Relaxed surfaces of NdTa2O6F (Imma)

Miller indices refer to the conventional cell with roughly a = 7.4 Å, b = 7.6 Å, c = 10.5 Å. A slab's termination, or an adsorbate's site, needn't be the most stable one. Unless it was free, the lattice is the bulk crystal's, which may come from another functional.

A (110) slab (8 F, 8 Nd, 48 O and 16 Ta atoms), relaxed in r2SCAN with the first 26 atoms held:
80
Lattice="10.3625 0 0 0 10.5075 0 0 0 26.0232" pbc="T T F"
Nd 0 0 11.699
Ta 5.181 0 11.699
Ta 2.591 2.627 11.699
Ta 0 5.254 11.699
Nd 5.181 5.254 11.699
Ta 7.772 7.881 11.699
O 3.929 1.379 12.415
O 9.11 6.632 12.415
O 1.252 1.875 12.926
O 6.434 7.129 12.926
O 3.376 3.903 13.012
F 6.39 3.903 13.012
O 9.812 3.903 13.012
F 1.209 9.156 13.012
O 4.63 9.156 13.012
O 8.557 9.156 13.012
O 6.434 0.676 13.097
O 1.252 5.93 13.097
O 9.11 1.173 13.608
O 3.929 6.427 13.608
Ta 0 2.552 14.324
Nd 5.181 2.552 14.324
Ta 2.591 5.178 14.324
Nd 0 7.805 14.324
Ta 5.181 7.805 14.324
Ta 7.772 10.432 14.324
O 8.672 4.246 7.74
O 6.572 6.626 7.803
F 3.693 9.498 7.752
O 1.309 1.399 7.982
O 6.767 2.011 8.016
O 9.334 6.923 8.315
O 3.987 1.66 8.497
Ta 7.752 5.517 8.714
Ta 2.609 0.416 8.815
Nd 10.155 3.015 8.948
Nd 5.422 8.272 9.02
O 1.317 9.257 9.008
Ta 5.6 2.525 9.214
Ta 0.15 7.838 9.38
O 6.352 4.35 9.562
F 9.319 1.397 10.216
F 4.289 6.798 10.195
O 4.054 9.982 10.239
O 9.155 4.877 10.257
O 7.171 6.738 10.335
O 1.938 1.128 10.519
O 0.945 6.628 10.491
O 9.325 8.698 10.548
O 6.048 1.41 10.616
O 3.978 3.436 10.587
O 1.184 3.838 10.891
O 6.545 9.211 10.925
O 1.364 3.848 15.098
O 6.365 9.221 15.132
O 0.867 1.141 15.407
O 9.159 9.624 15.436
O 7.119 1.423 15.504
O 4.144 4.361 15.475
O 6.126 6.431 15.532
O 1.99 6.321 15.689
F 4.138 1.155 15.807
O 9.235 3.077 15.785
F 9.47 6.261 15.828
O 3.973 8.182 15.766
O 1.17 8.709 16.462
Ta 5.331 5.221 16.643
Ta 0.419 0.027 16.809
O 6.498 3.802 17.016
Nd 0.241 4.787 17.003
Nd 4.973 10.044 17.075
Ta 7.791 2.136 17.208
Ta 2.57 7.542 17.309
O 9.169 0.892 17.527
O 4.152 6.136 17.708
O 1.586 0.54 18.007
O 6.49 1.153 18.041
O 1.391 6.433 18.221
F 8.874 3.561 18.271
O 3.49 8.813 18.283

A (010) slab (6 F, 6 Nd, 36 O and 12 Ta atoms), relaxed in r2SCAN with the first 20 atoms held:
60
Lattice="7.3226 0 0 0 10.3625 0 0 0 25.4293" pbc="T T F"
O 0 1.805 11.528
Ta 1.831 2.591 11.528
Ta 5.492 2.591 11.528
O 3.661 3.376 11.528
O 0 5.732 11.528
F 3.661 6.39 11.528
F 0 9.154 11.528
O 3.661 9.812 11.528
O 2.187 1.252 12.922
O 5.136 1.252 12.922
O 1.474 3.929 12.922
O 5.848 3.929 12.922
Nd 0 0 13.412
Ta 3.661 0 13.412
Ta 0 5.181 13.412
Nd 3.661 5.181 13.412
O 1.474 6.434 13.901
O 5.848 6.434 13.901
O 2.187 9.11 13.901
O 5.136 9.11 13.901
O 6.415 5.762 7.944
O 2.751 9.782 7.944
O 3.823 7.117 7.975
O 0.162 8.426 7.977
F 7.229 1.763 8.114
F 3.568 3.414 8.122
Ta 5.714 7.501 8.352
Ta 2.053 8.042 8.352
O 1.521 6.209 8.97
O 5.182 9.335 8.968
Nd 7.207 0.182 9.47
Nd 3.546 5.001 9.472
Ta 7.252 5.252 9.732
Ta 3.59 10.292 9.731
O 5.864 6.893 10.03
O 2.207 8.649 10.031
O 2.212 1.245 10.106
O 4.994 1.275 10.14
O 1.332 3.906 10.14
O 5.873 3.936 10.106
O 3.604 0.794 15.24
O 7.265 4.387 15.24
F 7.041 1.214 15.364
F 3.38 3.967 15.364
O 3.68 6.873 15.353
Ta 1.819 7.769 15.373
Ta 5.48 7.775 15.373
O 0.019 8.671 15.354
O 1.331 6.425 16.645
O 4.993 9.118 16.645
O 6.106 6.66 16.772
O 2.445 8.884 16.772
Ta 3.483 0.214 17
Ta 7.144 4.967 17
Nd 6.979 0.121 17.242
Nd 3.317 5.06 17.242
O 1.876 0.859 17.699
O 5.537 4.322 17.698
O 4.944 0.919 17.955
O 1.283 4.262 17.955

A (010) slab (6 F, 6 Nd, 36 O and 12 Ta atoms), relaxed in r2SCAN with the first 24 atoms held:
60
Lattice="7.3226 0 0 0 10.3625 0 0 0 26.8236" pbc="T T F"
Nd 0 0 11.528
Ta 3.661 0 11.528
Ta 0 5.181 11.528
Nd 3.661 5.181 11.528
O 1.474 6.434 12.017
O 5.848 6.434 12.017
O 2.187 9.11 12.017
O 5.136 9.11 12.017
O 3.661 0.551 13.412
F 0 1.209 13.412
F 3.661 3.973 13.412
O 0 4.63 13.412
O 3.661 6.987 13.412
Ta 1.831 7.772 13.412
Ta 5.492 7.772 13.412
O 0 8.557 13.412
O 1.474 6.434 14.806
O 5.848 6.434 14.806
O 2.187 9.11 14.806
O 5.136 9.11 14.806
Nd 0 0 15.296
Ta 3.661 0 15.296
Ta 0 5.181 15.296
Nd 3.661 5.181 15.296
O 1.542 5.483 7.246
O 5.781 5.483 7.246
F 0 8.062 7.511
Nd 3.661 4.47 7.76
Ta 0 6.215 7.878
O 2.085 2.708 8.088
O 5.238 2.708 8.088
F 3.661 6.064 9.415
O 3.661 0.916 9.721
O 0 6.092 9.73
O 0 1.736 9.833
Ta 1.946 2.356 9.853
Ta 5.377 2.356 9.853
O 3.661 3.427 10.079
O 1.389 3.963 10.87
O 5.934 3.963 10.87
O 1.993 1.123 11.426
O 5.329 1.123 11.426
O 1.993 1.123 15.397
O 5.329 1.123 15.397
O 1.389 3.963 15.954
O 5.934 3.963 15.954
O 3.661 3.427 16.745
O 0 1.736 16.991
Ta 1.946 2.356 16.97
Ta 5.377 2.356 16.97
O 3.661 0.916 17.103
O 0 6.092 17.093
F 3.661 6.064 17.409
O 2.085 2.708 18.735
O 5.238 2.708 18.735
Ta 0 6.215 18.946
Nd 3.661 4.47 19.064
F 0 8.062 19.312
O 1.542 5.483 19.578
O 5.781 5.483 19.578

A (110) slab (12 F, 12 Nd, 72 O and 24 Ta atoms), relaxed in r2SCAN with the first 54 atoms held:
120
Lattice="10.3625 0 0 0 10.5075 0 0 0 31.2748" pbc="T T F"
O 3.929 1.379 12.415
O 9.11 6.632 12.415
O 1.252 1.875 12.926
O 6.434 7.129 12.926
O 3.376 3.903 13.012
F 6.39 3.903 13.012
O 9.812 3.903 13.012
F 1.209 9.156 13.012
O 4.63 9.156 13.012
O 8.557 9.156 13.012
O 6.434 0.676 13.097
O 1.252 5.93 13.097
O 9.11 1.173 13.608
O 3.929 6.427 13.608
Ta 0 2.552 14.324
Nd 5.181 2.552 14.324
Ta 2.591 5.178 14.324
Nd 0 7.805 14.324
Ta 5.181 7.805 14.324
Ta 7.772 10.432 14.324
O 1.252 3.93 15.041
O 6.434 9.184 15.041
O 0.551 1.2 15.637
F 3.973 1.2 15.637
O 6.987 1.2 15.637
O 3.929 4.427 15.552
O 1.805 6.454 15.637
O 5.732 6.454 15.637
F 9.154 6.454 15.637
O 9.11 9.68 15.552
O 9.11 3.228 15.723
O 3.929 8.482 15.723
O 6.434 3.724 16.234
O 1.252 8.978 16.234
Ta 7.772 2.476 16.95
Nd 0 5.103 16.95
Ta 5.181 5.103 16.95
Ta 2.591 7.73 16.95
Ta 0 10.357 16.95
Nd 5.181 10.357 16.95
O 9.11 1.228 17.667
O 3.929 6.482 17.667
O 6.434 1.724 18.177
O 1.252 6.978 18.177
O 1.252 0.526 18.349
F 1.209 3.752 18.263
O 4.63 3.752 18.263
O 8.557 3.752 18.263
O 6.434 5.779 18.349
O 3.376 9.006 18.263
F 6.39 9.006 18.263
O 9.812 9.006 18.263
O 3.929 1.022 18.86
O 9.11 6.276 18.86
O 8.417 4.448 7.487
F 3.661 9.531 7.721
O 6.481 6.758 7.807
O 1.229 1.374 7.962
O 7.182 2.024 8.248
O 4.103 1.603 8.418
O 9.239 7.006 8.386
Nd 9.401 2.741 8.576
Ta 7.701 5.671 8.649
Ta 2.555 0.438 8.78
O 1.348 9.285 9.019
Nd 5.31 8.345 9.071
Ta 5.666 2.472 9.193
Ta 0.111 7.91 9.442
O 6.31 4.342 9.461
O 9.162 4.675 10.152
F 4.204 6.79 10.173
O 4.002 10 10.247
F 9.215 1.431 10.373
O 7.105 6.657 10.397
O 1.966 1.186 10.481
O 4.075 3.376 10.503
O 0.831 6.625 10.487
O 6.01 1.419 10.62
O 9.313 8.772 10.597
O 6.486 9.18 10.947
O 1.326 3.932 11.042
Nd 5.224 5.228 11.535
Ta 2.663 2.671 11.589
Ta 10.297 5.131 11.672
Ta 7.741 7.834 11.749
Ta 5.086 10.487 11.75
Nd 0.045 0.213 11.837
Nd 5.226 7.442 19.438
Ta 10.268 7.675 19.525
Ta 2.56 10.328 19.526
Ta 5.116 2.524 19.603
Nd 0.043 2.427 19.739
Ta 7.845 4.984 19.686
O 6.507 3.723 20.232
O 1.304 8.982 20.327
O 0.829 6.236 20.655
O 4.131 9.39 20.678
O 6.012 1.029 20.788
O 9.256 4.278 20.772
O 7.147 6.468 20.794
O 1.924 0.998 20.878
F 4.033 6.224 20.902
O 9.183 8.162 21.028
F 9.385 0.864 21.102
O 3.981 2.98 21.123
O 1.128 3.313 21.814
Ta 5.292 10.252 21.832
Ta 0.485 5.183 22.082
Nd 0.129 9.817 22.204
O 6.53 8.877 22.256
Ta 7.736 7.216 22.494
Ta 2.519 1.983 22.626
Nd 4.22 4.913 22.699
O 4.058 0.649 22.889
O 9.284 6.052 22.857
O 2.001 5.631 23.027
O 6.41 6.281 23.312
O 1.3 0.896 23.468
F 8.843 8.631 23.554
O 3.236 3.207 23.788

A (110) slab (8 F, 8 Nd, 48 O and 16 Ta atoms), relaxed in r2SCAN+rVV10 with the first 26 atoms held:
80
Lattice="10.3301 0 0 0 10.4812 0 0 0 25.997" pbc="T T F"
Nd 0 0 11.689
Ta 5.165 0 11.689
Ta 2.583 2.62 11.689
Ta 0 5.241 11.689
Nd 5.165 5.241 11.689
Ta 7.748 7.861 11.689
O 3.916 1.374 12.408
O 9.081 6.615 12.408
O 1.249 1.866 12.914
O 6.414 7.106 12.914
O 3.371 3.893 12.998
F 6.383 3.893 12.998
O 9.774 3.893 12.998
F 1.218 9.134 12.998
O 4.609 9.134 12.998
O 8.536 9.134 12.998
O 6.414 0.68 13.083
O 1.249 5.921 13.083
O 9.081 1.172 13.589
O 3.916 6.412 13.589
Ta 0 2.546 14.308
Nd 5.165 2.546 14.308
Ta 2.583 5.166 14.308
Nd 0 7.787 14.308
Ta 5.165 7.787 14.308
Ta 7.748 10.407 14.308
O 8.639 4.241 7.725
F 3.678 9.469 7.746
O 6.542 6.617 7.793
O 1.304 1.407 7.982
O 6.812 1.995 8.055
O 9.301 6.91 8.307
O 3.996 1.652 8.48
Ta 7.727 5.512 8.703
Ta 2.607 0.42 8.808
Nd 10.095 2.993 8.945
Nd 5.401 8.251 9.017
O 1.314 9.241 9.005
Ta 5.601 2.516 9.211
Ta 0.155 7.818 9.374
O 6.33 4.344 9.554
F 9.261 1.389 10.228
O 9.119 4.871 10.246
F 4.261 6.79 10.202
O 4.036 9.963 10.227
O 7.136 6.723 10.326
O 1.929 1.125 10.511
O 0.953 6.611 10.486
O 9.295 8.673 10.539
O 6.034 1.42 10.628
O 3.968 3.424 10.576
O 1.174 3.824 10.88
O 6.528 9.195 10.914
O 1.363 3.832 15.083
O 6.339 9.203 15.117
O 0.869 1.126 15.369
O 9.133 9.603 15.421
O 7.094 1.421 15.486
O 4.13 4.354 15.458
O 6.118 6.416 15.511
O 1.971 6.305 15.671
F 4.096 1.157 15.768
O 9.201 3.065 15.77
F 9.426 6.237 15.795
O 3.954 8.156 15.751
O 1.165 8.683 16.443
Ta 5.32 5.209 16.623
Ta 0.436 0.03 16.786
O 6.479 3.786 16.992
Nd 0.236 4.776 16.98
Nd 4.93 10.034 17.052
Ta 7.772 2.126 17.189
Ta 2.562 7.515 17.294
O 9.161 0.894 17.517
O 4.136 6.117 17.69
O 1.647 0.551 17.942
O 6.469 1.139 18.015
O 1.377 6.41 18.204
F 8.843 3.558 18.251
O 3.474 8.786 18.272

A (110) slab (12 F, 12 Nd, 72 O and 24 Ta atoms), relaxed in r2SCAN+rVV10 with the first 54 atoms held:
120
Lattice="10.3301 0 0 0 10.4812 0 0 0 31.2354" pbc="T T F"
O 3.916 1.374 12.408
O 9.081 6.615 12.408
O 1.249 1.866 12.914
O 6.414 7.106 12.914
O 3.371 3.893 12.998
F 6.383 3.893 12.998
O 9.774 3.893 12.998
F 1.218 9.134 12.998
O 4.609 9.134 12.998
O 8.536 9.134 12.998
O 6.414 0.68 13.083
O 1.249 5.921 13.083
O 9.081 1.172 13.589
O 3.916 6.412 13.589
Ta 0 2.546 14.308
Nd 5.165 2.546 14.308
Ta 2.583 5.166 14.308
Nd 0 7.787 14.308
Ta 5.165 7.787 14.308
Ta 7.748 10.407 14.308
O 1.249 3.92 15.027
O 6.414 9.161 15.027
O 3.916 4.412 15.533
O 9.081 9.652 15.533
O 0.556 1.199 15.618
F 3.947 1.199 15.618
O 6.959 1.199 15.618
O 1.794 6.439 15.618
O 5.721 6.439 15.618
F 9.112 6.439 15.618
O 9.081 3.226 15.702
O 3.916 8.467 15.702
O 6.414 3.718 16.208
O 1.249 8.958 16.208
Ta 7.748 2.472 16.927
Nd 0 5.092 16.927
Ta 5.165 5.092 16.927
Ta 2.583 7.712 16.927
Ta 0 10.333 16.927
Nd 5.165 10.333 16.927
O 9.081 1.226 17.647
O 3.916 6.466 17.647
O 6.414 1.717 18.153
F 1.218 3.745 18.237
O 4.609 3.745 18.237
O 8.536 3.745 18.237
O 1.249 6.958 18.153
O 3.371 8.985 18.237
F 6.383 8.985 18.237
O 9.774 8.985 18.237
O 1.249 0.532 18.321
O 6.414 5.772 18.321
O 3.916 1.023 18.827
O 9.081 6.264 18.827
O 8.402 4.426 7.486
F 3.657 9.504 7.716
O 6.461 6.737 7.799
O 1.221 1.378 7.972
O 7.178 2.011 8.254
O 4.097 1.599 8.411
O 9.217 6.986 8.377
Nd 9.398 2.734 8.592
Ta 7.682 5.65 8.644
Ta 2.556 0.435 8.777
O 1.351 9.258 9.009
Nd 5.3 8.315 9.068
Ta 5.66 2.465 9.189
Ta 0.118 7.886 9.437
O 6.293 4.332 9.458
O 9.122 4.679 10.146
F 4.178 6.779 10.18
O 3.984 9.978 10.236
F 9.166 1.449 10.398
O 7.072 6.647 10.383
O 1.956 1.174 10.479
O 4.063 3.366 10.493
O 0.843 6.607 10.484
O 6.001 1.42 10.623
O 9.284 8.751 10.587
O 6.47 9.165 10.939
O 1.311 3.913 11.02
Nd 5.204 5.218 11.536
Ta 2.653 2.661 11.577
Ta 10.264 5.121 11.663
Ta 7.717 7.816 11.735
Ta 5.071 10.463 11.739
Nd 0.044 0.206 11.825
Nd 5.209 7.432 19.411
Ta 10.236 7.657 19.497
Ta 2.552 10.303 19.5
Ta 5.099 2.517 19.572
Nd 0.039 2.42 19.7
Ta 7.818 4.977 19.658
O 6.476 3.725 20.216
O 1.305 8.955 20.297
O 0.835 6.218 20.613
O 4.119 9.368 20.649
O 9.228 4.272 20.742
O 6.008 1.031 20.751
F 4.001 6.189 20.837
O 7.121 6.463 20.757
O 1.907 0.991 20.852
O 9.149 8.141 21
F 9.343 0.859 21.056
O 3.957 2.959 21.089
O 1.127 3.306 21.777
Ta 5.283 10.233 21.799
Ta 0.495 5.173 22.046
O 6.516 8.861 22.226
Nd 0.135 9.804 22.168
Ta 7.721 7.203 22.458
Ta 2.517 1.988 22.592
Nd 4.233 4.904 22.643
O 9.262 6.039 22.824
O 4.052 0.652 22.859
O 2.013 5.627 22.982
O 6.386 6.26 23.263
O 1.296 0.901 23.437
F 8.822 8.615 23.519
O 3.237 3.212 23.749
